Relaxed crystal structures

Mn4CoSb4 (P-6m2), relaxed in r2SCAN:
{"group": "P-6m2", "cell": {"a": 4.274, "c": 11.255}, "sites": [["Mn", "2g", 0, 0, 0.1237], ["Mn", "2g", 0, 0, 0.374], ["Sb", "1c", "1/3", "2/3", 0], ["Sb", "1d", "1/3", "2/3", 0.5], ["Sb", "2i", "2/3", "1/3", 0.2479], ["Co", "1e", "2/3", "1/3", 0]]}

MnCoSb (Pnma), relaxed in r2SCAN:
{"group": "Pnma", "cell": {"a": 6.539, "b": 4.346, "c": 6.978}, "sites": [["Mn", "4c", -0.0336, 0.25, 0.7265], ["Co", "4c", 0.1418, 0.25, 0.0484], ["Sb", "4c", 0.2591, 0.25, 0.3958]]}

MnCoSb (P42/mmc), relaxed in r2SCAN:
{"group": "P4_2/mmc", "cell": {"a": 4.218, "c": 5.692}, "sites": [["Co", "2e", 0, 0, 0.25], ["Mn", "2c", 0, 0.5, 0], ["Sb", "2d", 0, 0.5, 0.5]]}

MnCoSb (P-43m), relaxed in r2SCAN:
{"group": "P-43m", "cell": {"a": 5.868}, "sites": [["Co", "1a", 0, 0, 0], ["Co", "3d", 0.5, 0, 0], ["Mn", "4e", 0.2506, 0.2506, 0.2506], ["Sb", "4e", 0.7413, 0.7413, 0.7413]]}

MnCoSb (R-3m), relaxed in r2SCAN:
{"group": "R-3m", "cell": {"a": 4.224, "c": 19.507}, "sites": [["Sb", "3a", 0, 0, 0], ["Sb", "3b", 0, 0, 0.5], ["Mn", "6c", 0, 0, 0.2586], ["Co", "6c", 0, 0, 0.1283]]}

MnCoSb (R-3m), relaxed in r2SCAN:
{"group": "R-3m", "cell": {"a": 4.108, "c": 20.257}, "sites": [["Mn", "3a", 0, 0, 0], ["Mn", "3b", 0, 0, 0.5], ["Sb", "6c", 0, 0, 0.254], ["Co", "6c", 0, 0, 0.127]]}

Mn3CoSb2 (R3m), relaxed in r2SCAN:
{"group": "R3m", "cell": {"a": 4.233, "c": 20.795}, "sites": [["Mn", "3a", 0, 0, -0.002], ["Mn", "3a", 0, 0, 0.5108], ["Sb", "3a", 0, 0, 0.2582], ["Sb", "3a", 0, 0, 0.7465], ["Mn", "3a", 0, 0, 0.1307], ["Co", "3a", 0, 0, 0.8742]]}

Mn5Co3Sb4 (P-43m), relaxed in r2SCAN:
{"group": "P-43m", "cell": {"a": 5.874}, "sites": [["Mn", "1a", 0, 0, 0], ["Co", "3d", 0.5, 0, 0], ["Mn", "4e", 0.2619, 0.2619, 0.2619], ["Sb", "4e", 0.7396, 0.7396, 0.7396]]}

Mn5Co3Sb4 (P-42m), relaxed in r2SCAN:
{"group": "P-42m", "cell": {"a": 5.838, "c": 6.094}, "sites": [["Mn", "1a", 0, 0, 0], ["Co", "1d", 0.5, 0.5, 0], ["Co", "2e", 0.5, 0, 0], ["Mn", "4n", 0.2592, 0.2592, 0.2659], ["Sb", "4n", 0.2505, 0.2505, 0.7284]]}

Mn5Co3Sb4 (R3m), relaxed in r2SCAN:
{"group": "R3m", "cell": {"a": 4.161, "c": 41.062}, "sites": [["Mn", "3a", 0, 0, 0], ["Mn", "3a", 0, 0, 0.0675], ["Sb", "3a", 0, 0, 0.1327], ["Mn", "3a", 0, 0, 0.2524], ["Sb", "3a", 0, 0, 0.3743], ["Co", "3a", 0, 0, 0.4394], ["Mn", "3a", 0, 0, 0.5035], ["Co", "3a", 0, 0, 0.5659], ["Sb", "3a", 0, 0, 0.6281], ["Mn", "3a", 0, 0, 0.7574], ["Sb", "3a", 0, 0, 0.8763], ["Co", "3a", 0, 0, 0.9387]]}
